Relaxed crystal structures

Zr3ReIn2 (P4/mmm), relaxed in r2SCAN:
{"group": "P4/mmm", "cell": {"a": 3.311, "c": 11.419}, "sites": [["Zr", "2g", 0, 0, 0.1374], ["Zr", "1b", 0, 0, 0.5], ["Re", "1c", 0.5, 0.5, 0], ["In", "2h", 0.5, 0.5, 0.322]]}

Zr3Re2In (P4/mmm), relaxed in r2SCAN:
{"group": "P4/mmm", "cell": {"a": 3.367, "c": 10.221}, "sites": [["Zr", "1a", 0, 0, 0], ["Zr", "2g", 0, 0, 0.309], ["Re", "2h", 0.5, 0.5, 0.1636], ["In", "1d", 0.5, 0.5, 0.5]]}

Zr3ReIn2 (P4/mmm), relaxed in PBEsol:
{"group": "P4/mmm", "cell": {"a": 3.261, "c": 11.455}, "sites": [["Zr", "2g", 0, 0, 0.1369], ["Zr", "1b", 0, 0, 0.5], ["Re", "1c", 0.5, 0.5, 0], ["In", "2h", 0.5, 0.5, 0.3227]]}

Zr3ReIn (I4mm), relaxed in r2SCAN:
{"group": "I4mm", "cell": {"a": 3.367, "c": 18.318}, "sites": [["Re", "2a", 0, 0, 0], ["Zr", "2a", 0, 0, 0.582], ["In", "2a", 0, 0, 0.191], ["Zr", "2a", 0, 0, 0.7993], ["Zr", "2a", 0, 0, 0.4104]]}

Zr3Re2 (I4/mmm), relaxed in r2SCAN:
{"group": "I4/mmm", "cell": {"a": 3.326, "c": 17.263}, "sites": [["Zr", "2a", 0, 0, 0], ["Zr", "4e", 0, 0, 0.185], ["Re", "4e", 0, 0, 0.4024]]}

Zr2ReIn (P4/mmm), relaxed in r2SCAN:
{"group": "P4/mmm", "cell": {"a": 4.737, "c": 3.51}, "sites": [["Zr", "2e", 0, 0.5, 0.5], ["Re", "1a", 0, 0, 0], ["In", "1c", 0.5, 0.5, 0]]}
